Relaxed surfaces of Tl2BaO2 (R-3m)

Miller indices refer to the conventional cell with roughly a = 3.9 Å, c = 28.1 Å. A slab's termination, or an adsorbate's site, needn't be the most stable one. Unless it was free, the lattice is the bulk crystal's, which may come from another functional.

A (0001) slab (2 Ba, 4 O and 4 Tl atoms), relaxed in r2SCAN+rVV10:
10
Lattice="3.747 0 0 -1.8735 3.245 0 0 0 31.0119" pbc="T T F"
Tl 0 0 7.877
O 1.873 1.082 9.355
Ba 0 2.163 10.925
O 0 0 12.494
Tl 1.873 1.082 13.961
Tl 0 2.163 17.051
O 0 0 18.518
Ba 1.873 1.082 20.087
O 0 2.163 21.657
Tl 0 0 23.135
